Relaxed structures from a DFT study of Pd on Se's site in free-standing monolayer 2H-MoSe2

They can include metastable forms and reference structures, such as a clean host or a free molecule. Learned potentials proposed many of the starting structures, and made any amorphous part.

A slab (Mo36PdSe71, charge -2), relaxed in r2SCAN+rVV10:
108
Lattice="19.822 0 0 -9.911 17.1663 0 0 0 19" pbc="T T F"
Se 0.005 1.921 7.815
Se 3.354 1.905 7.797
Se 16.468 1.893 7.787
Se -1.646 4.768 7.828
Se 1.67 4.797 7.81
Se -8.258 16.222 7.828
Se 8.234 16.194 7.801
Se 6.628 1.907 7.869
Se 9.911 1.905 7.885
Se 13.194 1.896 7.868
Se 4.974 4.776 7.867
Se 8.272 4.772 7.89
Se 11.567 4.769 7.892
Se 14.866 4.761 7.879
Se -3.305 7.622 7.886
Se 0 7.643 7.858
Se 3.315 7.638 7.875
Se 6.618 7.64 7.892
Se 9.918 7.637 7.904
Se 13.217 7.631 7.901
Se -4.96 10.49 7.901
Se -1.658 10.489 7.888
Se 1.65 10.493 7.884
Se 4.957 10.492 7.891
Se 8.264 10.5 7.898
Se 11.562 10.499 7.904
Se -3.305 13.344 7.886
Se -0.008 13.343 7.885
Se 3.291 13.343 7.878
Se 6.595 13.348 7.876
Se -6.612 13.359 7.887
Se 9.907 13.363 7.885
Se -4.939 16.202 7.857
Se -1.648 16.204 7.88
Se 1.638 16.201 7.876
Se 4.927 16.195 7.853
Mo 18.101 2.809 9.424
Mo 1.72 2.872 9.403
Mo 9.856 17.164 9.439
Mo 3.322 0.023 9.489
Mo 16.508 0.002 9.482
Mo 4.962 2.849 9.504
Mo 14.861 2.827 9.508
Mo 8.265 2.859 9.541
Mo 11.562 2.854 9.541
Mo -3.287 5.697 9.522
Mo 0.023 5.726 9.492
Mo 3.302 5.719 9.508
Mo 6.616 5.726 9.535
Mo 13.223 5.713 9.544
Mo -1.642 8.578 9.534
Mo 1.647 8.58 9.528
Mo 4.958 8.585 9.544
Mo -3.302 11.445 9.549
Mo -0.005 11.438 9.542
Mo 3.301 11.446 9.542
Mo 6.605 11.452 9.546
Mo -8.269 14.337 9.527
Mo -4.95 14.314 9.534
Mo -1.657 14.3 9.54
Mo 1.645 14.298 9.537
Mo 4.941 14.302 9.526
Mo 8.24 14.327 9.517
Mo -3.303 17.163 9.525
Mo 0 17.162 9.538
Mo 3.291 17.157 9.523
Mo 9.919 5.723 9.552
Mo -4.95 8.575 9.552
Mo 8.263 8.594 9.555
Mo 11.569 8.59 9.56
Mo -6.611 11.456 9.553
Mo 9.909 11.465 9.551
Se 3.247 1.916 11.141
Se -1.598 4.672 11.121
Se 1.633 4.694 11.127
Se -8.302 16.316 11.133
Pd -0.018 1.908 11.213
Se 6.595 1.903 11.184
Se 9.91 1.901 11.197
Se 13.226 1.893 11.185
Se 16.569 1.876 11.162
Se 14.89 4.733 11.174
Se 4.945 4.755 11.165
Se 8.258 4.766 11.198
Se 11.574 4.76 11.201
Se -3.282 7.599 11.189
Se 0.004 7.603 11.176
Se 3.294 7.612 11.184
Se 6.606 7.628 11.2
Se 9.915 7.632 11.21
Se 13.225 7.619 11.207
Se -4.955 10.49 11.205
Se -1.651 10.479 11.198
Se 1.651 10.479 11.193
Se 4.952 10.492 11.2
Se 8.259 10.508 11.206
Se 11.56 10.508 11.209
Se -0.005 13.346 11.196
Se -6.619 13.388 11.191
Se -3.31 13.356 11.199
Se 3.3 13.353 11.194
Se 6.604 13.377 11.187
Se 9.9 13.398 11.184
Se -4.971 16.228 11.172
Se -1.659 16.214 11.19
Se 1.651 16.208 11.191
Se 4.961 16.218 11.163
Se 8.261 16.291 11.16

A slab (Mo36PdSe71), relaxed in rev-vdW-DF2:
108
Lattice="19.8217 0 0 -9.9108 17.1661 0 0 0 19" pbc="T T F"
Se 0 1.907 7.729
Se 3.31 1.919 7.75
Se -1.665 4.768 7.75
Se 6.61 1.912 7.808
Se 9.911 1.91 7.82
Se 13.212 1.911 7.808
Se 16.512 1.918 7.75
Se 1.664 4.769 7.75
Se 4.958 4.771 7.807
Se 8.26 4.77 7.822
Se 11.561 4.77 7.822
Se 14.863 4.77 7.807
Se -3.308 7.63 7.807
Se 0 7.632 7.798
Se 3.308 7.63 7.808
Se 6.609 7.63 7.822
Se 9.911 7.629 7.827
Se 13.213 7.63 7.822
Se -4.958 10.489 7.82
Se -1.653 10.491 7.812
Se 1.654 10.491 7.813
Se 4.958 10.489 7.82
Se 8.259 10.489 7.822
Se 11.562 10.489 7.822
Se -6.609 13.347 7.808
Se -3.304 13.349 7.813
Se 3.304 13.35 7.812
Se 6.609 13.347 7.808
Se 9.911 13.348 7.807
Se 0 13.351 7.815
Se -8.265 16.202 7.75
Se -4.953 16.211 7.798
Se -1.651 16.214 7.813
Se 1.65 16.214 7.813
Se 4.953 16.211 7.798
Se 8.266 16.201 7.75
Mo 0 0.016 9.392
Mo 3.277 0.016 9.437
Mo 16.545 0.015 9.438
Mo -1.637 2.853 9.392
Mo 1.638 2.853 9.392
Mo -0.001 5.691 9.438
Mo 6.601 0.005 9.477
Mo 9.911 0 9.488
Mo 13.22 0.004 9.478
Mo 4.94 2.857 9.467
Mo 8.254 2.861 9.491
Mo 11.568 2.861 9.491
Mo 14.882 2.856 9.468
Mo -3.292 5.711 9.467
Mo 3.291 5.711 9.467
Mo 6.604 5.72 9.49
Mo 9.911 5.721 9.497
Mo 13.218 5.72 9.49
Mo -4.952 8.579 9.491
Mo -1.653 8.576 9.477
Mo 1.652 8.576 9.477
Mo 4.952 8.579 9.491
Mo 8.258 8.584 9.497
Mo 11.564 8.583 9.497
Mo -6.609 11.448 9.491
Mo -3.304 11.443 9.488
Mo 0 11.441 9.485
Mo 3.304 11.444 9.488
Mo 6.609 11.449 9.491
Mo 9.911 11.448 9.49
Mo -8.263 14.321 9.468
Mo -4.962 14.308 9.478
Mo -1.655 14.307 9.485
Mo 1.654 14.307 9.485
Mo 4.962 14.308 9.477
Mo 8.263 14.321 9.468
Se 3.226 1.908 11.109
Se 16.596 1.907 11.11
Se -1.613 4.701 11.11
Se 1.611 4.7 11.109
Se 4.938 4.759 11.148
Se 14.884 4.759 11.148
Se 0 7.595 11.131
Se 9.911 13.371 11.148
Se -4.985 16.23 11.131
Se 4.985 16.229 11.131
Se -8.298 16.281 11.109
Se 8.299 16.281 11.109
Se 6.584 1.908 11.152
Se 9.911 1.906 11.162
Se 13.237 1.907 11.152
Se 8.253 4.765 11.166
Se 11.569 4.765 11.166
Se -3.292 7.61 11.152
Se 3.292 7.61 11.152
Se 6.601 7.626 11.166
Se 9.911 7.629 11.17
Se 13.22 7.626 11.166
Se -4.954 10.491 11.162
Se -1.65 10.481 11.156
Se 1.651 10.481 11.156
Se 4.954 10.491 11.162
Se 8.259 10.497 11.166
Se 11.562 10.497 11.166
Se -6.619 13.371 11.152
Se -3.311 13.357 11.156
Se 0 13.351 11.156
Se 3.311 13.357 11.156
Se 6.619 13.371 11.152
Se -1.661 16.216 11.155
Se 1.66 16.216 11.156
Pd 0.002 1.907 11.271

A slab (Mo81PdSe161), relaxed in r2SCAN+rVV10:
243
Lattice="29.733 0 0 -14.8665 25.7495 0 0 0 19" pbc="T T F"
Se 0 1.907 7.747
Se 3.313 1.918 7.772
Se 6.613 1.911 7.844
Se 23.12 1.911 7.844
Se 26.42 1.918 7.773
Se -1.665 4.771 7.772
Se 1.665 4.772 7.772
Se 4.961 4.772 7.839
Se 24.772 4.772 7.839
Se -3.31 7.632 7.844
Se 0 7.636 7.829
Se 3.31 7.632 7.844
Se -11.563 21.928 7.844
Se 11.563 21.928 7.844
Se 14.866 21.928 7.839
Se -13.219 24.783 7.772
Se -9.905 24.793 7.829
Se 9.905 24.793 7.83
Se 13.219 24.783 7.773
Se 9.914 1.909 7.873
Se 13.216 1.909 7.885
Se 16.517 1.909 7.885
Se 19.819 1.909 7.873
Se 8.264 4.771 7.868
Se 11.565 4.77 7.885
Se 14.866 4.77 7.891
Se 18.168 4.77 7.885
Se 21.469 4.771 7.868
Se 6.611 7.632 7.868
Se 9.914 7.631 7.885
Se 13.216 7.631 7.894
Se 16.517 7.631 7.894
Se 19.819 7.631 7.885
Se 23.121 7.632 7.868
Se -4.959 10.492 7.873
Se -1.654 10.495 7.859
Se 1.654 10.495 7.859
Se 4.959 10.492 7.873
Se 8.262 10.492 7.885
Se 11.564 10.491 7.894
Se 14.866 10.49 7.897
Se 18.169 10.491 7.894
Se 21.471 10.492 7.885
Se -6.609 13.352 7.885
Se -3.305 13.353 7.878
Se 0 13.355 7.875
Se 3.305 13.354 7.878
Se 6.609 13.352 7.885
Se 9.912 13.351 7.891
Se 13.215 13.35 7.894
Se 16.518 13.35 7.893
Se 19.82 13.351 7.89
Se -8.26 16.211 7.885
Se -4.956 16.212 7.884
Se -1.652 16.214 7.883
Se 1.652 16.214 7.883
Se 4.956 16.212 7.885
Se 8.26 16.211 7.885
Se 11.563 16.21 7.885
Se 14.866 16.209 7.885
Se 18.17 16.21 7.885
Se -9.911 19.07 7.873
Se -6.607 19.071 7.878
Se -3.303 19.073 7.883
Se 0 19.074 7.885
Se 3.303 19.073 7.883
Se 6.607 19.071 7.878
Se 9.911 19.07 7.873
Se 13.214 19.069 7.867
Se 16.519 19.069 7.867
Se -8.256 21.93 7.859
Se -4.953 21.933 7.875
Se -1.651 21.935 7.883
Se 1.651 21.935 7.883
Se 4.953 21.933 7.875
Se 8.256 21.93 7.859
Se -6.602 24.796 7.859
Se -3.301 24.796 7.878
Se 0 24.797 7.885
Se 3.301 24.796 7.878
Se 6.602 24.796 7.859
Mo 0 0.017 9.394
Mo 3.276 0.016 9.447
Mo 26.457 0.016 9.447
Mo -1.637 2.853 9.394
Mo 1.638 2.853 9.394
Mo 0 5.69 9.447
Mo 6.598 0.005 9.499
Mo 9.905 0.001 9.527
Mo 13.213 0.001 9.54
Mo 16.52 0.001 9.54
Mo 19.828 0.001 9.527
Mo 23.135 0.005 9.499
Mo 4.936 2.856 9.482
Mo 8.249 2.86 9.52
Mo 11.559 2.861 9.539
Mo 14.866 2.861 9.545
Mo 18.174 2.861 9.539
Mo 21.484 2.86 9.52
Mo 24.797 2.856 9.482
Mo -3.29 5.708 9.482
Mo 3.29 5.708 9.482
Mo 6.6 5.718 9.515
Mo 9.906 5.72 9.537
Mo 13.213 5.721 9.548
Mo 16.52 5.721 9.548
Mo 19.827 5.72 9.537
Mo 23.133 5.718 9.515
Mo -4.95 8.575 9.52
Mo -1.651 8.572 9.499
Mo 1.651 8.572 9.499
Mo 4.95 8.575 9.52
Mo 8.255 8.58 9.537
Mo 11.561 8.582 9.549
Mo 18.172 8.582 9.549
Mo 21.478 8.58 9.537
Mo -6.605 11.441 9.538
Mo -3.302 11.439 9.527
Mo 0 11.437 9.521
Mo 3.301 11.439 9.527
Mo 6.605 11.441 9.539
Mo 9.91 11.443 9.548
Mo 19.823 11.443 9.547
Mo -8.259 14.305 9.544
Mo -4.955 14.303 9.54
Mo -1.652 14.302 9.536
Mo 1.652 14.302 9.536
Mo 4.955 14.303 9.54
Mo 8.259 14.305 9.545
Mo 11.563 14.307 9.548
Mo 14.866 14.308 9.548
Mo 18.17 14.307 9.547
Mo -9.913 17.17 9.538
Mo -6.609 17.168 9.54
Mo -3.304 17.166 9.541
Mo 0 17.165 9.541
Mo 3.304 17.166 9.541
Mo 6.609 17.168 9.54
Mo 9.913 17.17 9.538
Mo 13.215 17.171 9.537
Mo 16.518 17.171 9.537
Mo -11.567 20.037 9.519
Mo -8.263 20.032 9.527
Mo -4.958 20.029 9.536
Mo -1.653 20.028 9.541
Mo 1.653 20.028 9.541
Mo 4.958 20.029 9.536
Mo 8.263 20.032 9.527
Mo 11.567 20.037 9.52
Mo 14.866 20.036 9.515
Mo -13.22 22.907 9.482
Mo -9.92 22.894 9.499
Mo -6.613 22.892 9.521
Mo -3.306 22.89 9.536
Mo 0 22.889 9.541
Mo 3.306 22.89 9.536
Mo 6.613 22.892 9.521
Mo 9.92 22.894 9.499
Mo 13.22 22.907 9.482
Mo 14.866 8.583 9.553
Mo 13.214 11.445 9.553
Mo 16.519 11.445 9.553
Se 3.217 1.907 11.102
Se 26.516 1.907 11.102
Se -1.608 4.694 11.102
Se 1.608 4.694 11.102
Se 4.93 4.754 11.15
Se 0 7.586 11.133
Se 14.867 21.964 11.15
Se -9.949 24.818 11.133
Se 9.949 24.818 11.133
Se -13.257 24.871 11.102
Se 13.257 24.871 11.102
Se 6.573 1.907 11.158
Se 9.894 1.907 11.185
Se 13.209 1.907 11.198
Se 16.523 1.907 11.198
Se 19.838 1.907 11.185
Se 23.16 1.908 11.158
Se 8.242 4.762 11.181
Se 11.554 4.765 11.198
Se 14.866 4.766 11.204
Se 18.179 4.765 11.198
Se 21.491 4.762 11.181
Se 24.803 4.754 11.15
Se -3.287 7.6 11.158
Se 3.287 7.6 11.158
Se 6.593 7.618 11.181
Se 9.902 7.624 11.198
Se 13.212 7.627 11.207
Se 16.521 7.627 11.207
Se 19.831 7.624 11.198
Se 23.14 7.618 11.181
Se -4.947 10.477 11.185
Se -1.647 10.468 11.172
Se 1.647 10.468 11.172
Se 4.947 10.477 11.185
Se 8.252 10.485 11.198
Se 11.559 10.489 11.207
Se 14.867 10.491 11.21
Se 18.174 10.489 11.207
Se 21.481 10.485 11.198
Se -6.604 13.348 11.198
Se -3.301 13.342 11.191
Se 0 13.339 11.187
Se 3.301 13.342 11.191
Se 6.604 13.348 11.198
Se 9.909 13.353 11.204
Se 13.214 13.356 11.207
Se 16.519 13.356 11.207
Se 19.824 13.353 11.204
Se -8.261 16.218 11.198
Se -4.957 16.212 11.197
Se -1.652 16.208 11.196
Se 1.652 16.208 11.196
Se 4.956 16.212 11.197
Se 8.261 16.218 11.198
Se 11.564 16.222 11.198
Se 14.867 16.223 11.198
Se 18.169 16.222 11.198
Se -9.919 19.088 11.185
Se -6.614 19.081 11.191
Se -3.308 19.076 11.196
Se 0 19.074 11.198
Se 3.307 19.076 11.196
Se 6.614 19.081 11.191
Se 9.919 19.088 11.185
Se 13.218 19.092 11.181
Se 16.515 19.092 11.181
Se -8.276 21.95 11.172
Se -4.967 21.941 11.187
Se -1.656 21.937 11.196
Se 1.655 21.937 11.196
Se 4.966 21.941 11.187
Se 8.276 21.95 11.172
Se -11.58 21.964 11.157
Se 11.58 21.964 11.158
Se -6.629 24.803 11.172
Se -3.314 24.798 11.191
Se 0 24.797 11.197
Se 3.313 24.798 11.191
Se 6.629 24.803 11.172
Pd 0.001 1.908 11.253

A slab (Mo36PdSe71, charge -1, net moment 1 μB), relaxed in rev-vdW-DF2:
108
Lattice="19.8217 0 0 -9.9108 17.1661 0 0 0 19" pbc="T T F"
Se 3.34 1.905 7.744
Se 16.482 1.905 7.745
Se -0.001 1.923 7.753
Se 6.622 1.904 7.812
Se 9.911 1.906 7.827
Se 13.2 1.905 7.812
Se -1.662 4.776 7.765
Se 1.662 4.773 7.767
Se 4.962 4.77 7.815
Se 8.262 4.77 7.83
Se 11.559 4.77 7.83
Se 14.859 4.771 7.813
Se -3.309 7.631 7.819
Se 0 7.633 7.809
Se 3.308 7.63 7.821
Se 6.61 7.634 7.835
Se 9.91 7.635 7.84
Se 13.212 7.634 7.835
Se -4.958 10.492 7.835
Se -1.653 10.49 7.826
Se 1.654 10.489 7.826
Se 4.958 10.492 7.836
Se 8.26 10.497 7.839
Se 11.561 10.497 7.838
Se -3.3 13.346 7.823
Se 0.001 13.346 7.826
Se 3.301 13.346 7.824
Se -6.608 13.354 7.823
Se 6.609 13.354 7.824
Se 9.911 13.36 7.826
Se -8.262 16.211 7.769
Se -4.943 16.204 7.805
Se -1.646 16.206 7.82
Se 1.647 16.206 7.82
Se 4.945 16.205 7.806
Se 8.263 16.213 7.771
Mo 0.003 0.029 9.417
Mo 3.3 0.015 9.45
Mo 1.694 2.833 9.389
Mo 18.127 2.838 9.387
Mo 6.611 -0.001 9.484
Mo 13.212 -0.001 9.484
Mo 16.522 0.016 9.451
Mo 4.956 2.846 9.469
Mo 14.866 2.847 9.468
Mo 8.259 2.858 9.498
Mo 11.563 2.858 9.498
Mo -3.297 5.712 9.474
Mo -0.001 5.705 9.454
Mo 3.296 5.71 9.475
Mo 6.607 5.719 9.498
Mo 9.911 5.722 9.506
Mo 13.214 5.72 9.497
Mo -4.952 8.581 9.503
Mo -1.65 8.577 9.49
Mo 1.65 8.577 9.49
Mo 4.952 8.581 9.504
Mo 8.258 8.589 9.511
Mo 11.563 8.589 9.51
Mo -3.302 11.444 9.501
Mo 0 11.439 9.498
Mo 3.302 11.444 9.502
Mo -6.608 11.454 9.505
Mo 6.608 11.454 9.506
Mo 9.911 11.458 9.507
Mo -8.258 14.329 9.484
Mo -4.952 14.307 9.489
Mo -1.651 14.302 9.496
Mo 1.652 14.302 9.496
Mo 4.953 14.308 9.49
Mo 8.26 14.33 9.484
Mo 0 17.162 9.495
Se 3.25 1.898 11.132
Se 16.572 1.902 11.131
Se -1.621 4.685 11.108
Se 1.619 4.683 11.108
Se 4.94 4.75 11.15
Se 14.881 4.752 11.149
Se 0 7.597 11.147
Se -4.972 16.226 11.142
Se 4.973 16.227 11.143
Se -8.286 16.295 11.127
Se 8.289 16.296 11.126
Se 6.592 1.903 11.159
Se 9.911 1.903 11.169
Se 13.23 1.904 11.159
Se 8.254 4.764 11.173
Se 11.568 4.764 11.172
Se -3.291 7.607 11.162
Se 3.291 7.606 11.163
Se 6.602 7.625 11.176
Se 9.911 7.631 11.18
Se 13.22 7.625 11.175
Se -4.953 10.492 11.174
Se -1.65 10.479 11.168
Se 1.65 10.48 11.169
Se 4.954 10.492 11.175
Se 8.259 10.503 11.179
Se 11.563 10.503 11.179
Se 0 13.349 11.168
Se -6.614 13.378 11.165
Se -3.306 13.355 11.169
Se 3.306 13.355 11.169
Se 6.615 13.379 11.165
Se 9.912 13.386 11.163
Se -1.656 16.213 11.165
Se 1.657 16.213 11.165
Pd 0.003 1.918 11.256

A slab (Mo81PdSe161, charge -1, net moment 1 μB), relaxed in r2SCAN+rVV10:
243
Lattice="29.733 0 0 -14.8665 25.7495 0 0 0 19" pbc="T T F"
Se -0.001 1.928 7.777
Se 3.345 1.902 7.767
Se 6.627 1.903 7.842
Se 23.106 1.903 7.842
Se 26.388 1.902 7.768
Se -1.661 4.782 7.789
Se 1.66 4.779 7.79
Se 4.962 4.769 7.843
Se 24.77 4.769 7.842
Se 0 7.638 7.838
Se -13.216 24.795 7.794
Se -9.895 24.787 7.835
Se 9.897 24.787 7.836
Se 13.218 24.796 7.795
Se 9.92 1.904 7.867
Se 13.217 1.905 7.877
Se 16.516 1.905 7.877
Se 19.813 1.905 7.868
Se 8.264 4.768 7.864
Se 11.565 4.768 7.877
Se 14.866 4.769 7.881
Se 18.167 4.768 7.877
Se 21.468 4.768 7.864
Se -3.307 7.632 7.85
Se 3.307 7.631 7.851
Se 6.608 7.631 7.868
Se 9.912 7.632 7.88
Se 13.215 7.631 7.884
Se 16.518 7.631 7.884
Se 19.821 7.631 7.878
Se 23.124 7.632 7.868
Se -4.955 10.492 7.875
Se -1.653 10.495 7.866
Se 1.653 10.495 7.866
Se 4.956 10.491 7.875
Se 8.259 10.493 7.882
Se 11.563 10.493 7.886
Se 14.867 10.493 7.887
Se 18.17 10.493 7.886
Se 21.474 10.493 7.882
Se -6.607 13.352 7.884
Se -3.304 13.353 7.88
Se 0 13.354 7.878
Se 3.304 13.353 7.88
Se 6.607 13.352 7.884
Se 9.911 13.354 7.886
Se 13.215 13.356 7.887
Se 16.518 13.356 7.887
Se 19.822 13.354 7.886
Se -8.259 16.214 7.884
Se -4.955 16.212 7.883
Se -1.651 16.212 7.882
Se 1.651 16.212 7.882
Se 4.955 16.212 7.883
Se 8.259 16.214 7.884
Se 11.563 16.217 7.884
Se 14.866 16.219 7.884
Se 18.17 16.217 7.884
Se -9.911 19.076 7.876
Se -6.605 19.07 7.878
Se -3.301 19.07 7.881
Se 0 19.07 7.882
Se 3.301 19.07 7.881
Se 6.605 19.07 7.878
Se 9.911 19.076 7.876
Se 13.215 19.08 7.874
Se 16.518 19.08 7.874
Se -11.562 21.938 7.854
Se -8.251 21.929 7.861
Se -4.949 21.929 7.872
Se -1.649 21.93 7.878
Se 1.649 21.93 7.878
Se 4.949 21.929 7.872
Se 8.252 21.929 7.862
Se 11.563 21.938 7.855
Se 14.867 21.943 7.855
Se -6.594 24.789 7.858
Se -3.298 24.791 7.873
Se 0 24.792 7.877
Se 3.298 24.791 7.873
Se 6.595 24.789 7.858
Mo 0.003 0.03 9.422
Mo 1.701 2.835 9.393
Mo 28.031 2.84 9.391
Mo 3.299 0.013 9.461
Mo 6.613 -0.001 9.5
Mo 23.121 -0.001 9.501
Mo 26.434 0.014 9.462
Mo 4.957 2.844 9.481
Mo 24.776 2.845 9.48
Mo 8.26 2.856 9.516
Mo 11.564 2.858 9.531
Mo 14.867 2.859 9.536
Mo 18.169 2.858 9.531
Mo 21.473 2.856 9.516
Mo -3.296 5.711 9.486
Mo -0.001 5.709 9.466
Mo 3.295 5.709 9.487
Mo 6.605 5.716 9.514
Mo 9.909 5.719 9.531
Mo 13.214 5.721 9.538
Mo 16.519 5.721 9.538
Mo 19.823 5.719 9.529
Mo 23.127 5.716 9.513
Mo -4.95 8.577 9.522
Mo -1.649 8.577 9.507
Mo 1.649 8.577 9.508
Mo 4.95 8.576 9.523
Mo 8.256 8.581 9.533
Mo 11.561 8.583 9.54
Mo 14.867 8.584 9.542
Mo 18.172 8.583 9.54
Mo 21.477 8.581 9.533
Mo -6.605 11.442 9.537
Mo -3.301 11.442 9.531
Mo 0 11.441 9.527
Mo 3.302 11.442 9.531
Mo 6.605 11.442 9.537
Mo 9.909 11.445 9.542
Mo 13.214 11.447 9.544
Mo 16.519 11.447 9.544
Mo 19.824 11.445 9.542
Mo -8.258 14.307 9.542
Mo -4.954 14.305 9.54
Mo -1.651 14.304 9.537
Mo 1.651 14.304 9.537
Mo 4.954 14.305 9.54
Mo 8.258 14.307 9.542
Mo 11.562 14.31 9.543
Mo 14.867 14.312 9.543
Mo 18.17 14.31 9.543
Mo -9.911 17.172 9.538
Mo -6.606 17.167 9.539
Mo -3.303 17.165 9.54
Mo 0 17.165 9.54
Mo 3.303 17.165 9.54
Mo 6.606 17.167 9.539
Mo 9.911 17.172 9.538
Mo 13.215 17.177 9.538
Mo 16.518 17.177 9.538
Mo -11.565 20.041 9.525
Mo -8.257 20.031 9.529
Mo -4.954 20.026 9.534
Mo -1.651 20.025 9.538
Mo 1.651 20.025 9.538
Mo 4.954 20.026 9.534
Mo 8.257 20.031 9.529
Mo 11.565 20.042 9.526
Mo 14.867 20.044 9.524
Mo -13.215 22.915 9.496
Mo -9.908 22.891 9.506
Mo -6.604 22.887 9.521
Mo -3.302 22.886 9.532
Mo 0 22.885 9.535
Mo 3.302 22.886 9.532
Mo 6.605 22.887 9.521
Mo 9.909 22.892 9.507
Mo 13.216 22.915 9.497
Mo -4.953 25.745 9.522
Mo -1.651 25.747 9.533
Mo 1.651 25.747 9.533
Mo 4.953 25.747 9.525
Se 3.25 1.898 11.126
Se 26.483 1.901 11.125
Se -1.619 4.682 11.103
Se 1.617 4.68 11.103
Se 4.936 4.746 11.148
Se 24.796 4.748 11.147
Se 0 7.595 11.148
Se -9.93 24.812 11.14
Se 9.931 24.812 11.141
Se -13.245 24.883 11.121
Se 13.248 24.884 11.12
Pd 0.003 1.923 11.233
Se 6.59 1.903 11.159
Se 9.904 1.902 11.179
Se 13.213 1.904 11.19
Se 16.52 1.904 11.19
Se 19.829 1.905 11.181
Se 23.144 1.903 11.159
Se 8.248 4.76 11.177
Se 11.558 4.764 11.19
Se 14.867 4.766 11.194
Se 18.175 4.764 11.19
Se 21.485 4.76 11.177
Se -3.288 7.6 11.163
Se 3.288 7.599 11.164
Se 6.596 7.616 11.18
Se 9.904 7.624 11.191
Se 13.212 7.627 11.196
Se 16.52 7.627 11.196
Se 19.829 7.624 11.19
Se 23.137 7.616 11.179
Se -4.948 10.478 11.186
Se -1.648 10.473 11.178
Se 1.648 10.473 11.179
Se 4.948 10.478 11.187
Se 8.254 10.485 11.194
Se 11.56 10.49 11.198
Se 14.867 10.492 11.199
Se 18.173 10.49 11.198
Se 21.479 10.485 11.194
Se -6.604 13.349 11.196
Se -3.301 13.345 11.193
Se 0 13.342 11.19
Se 3.301 13.345 11.193
Se 6.604 13.349 11.196
Se 9.91 13.354 11.198
Se 13.214 13.357 11.199
Se 16.519 13.357 11.199
Se 19.823 13.354 11.198
Se -8.26 16.218 11.196
Se -4.955 16.212 11.196
Se -1.651 16.209 11.196
Se 1.651 16.209 11.196
Se 4.955 16.212 11.196
Se 8.26 16.218 11.196
Se 11.564 16.223 11.196
Se 14.867 16.225 11.195
Se 18.169 16.223 11.196
Se -9.915 19.089 11.187
Se -6.609 19.079 11.191
Se -3.304 19.074 11.194
Se 0 19.072 11.196
Se 3.304 19.074 11.194
Se 6.609 19.079 11.191
Se 9.915 19.089 11.187
Se 13.217 19.096 11.186
Se 16.517 19.096 11.186
Se -8.265 21.946 11.176
Se -4.959 21.938 11.186
Se -1.653 21.934 11.192
Se 1.653 21.934 11.192
Se 4.959 21.938 11.186
Se 8.265 21.946 11.176
Se -11.572 21.968 11.166
Se 11.574 21.969 11.167
Se 14.867 21.975 11.162
Se -6.616 24.799 11.172
Se -3.307 24.795 11.187
Se 0 24.794 11.191
Se 3.307 24.795 11.187
Se 6.617 24.799 11.172
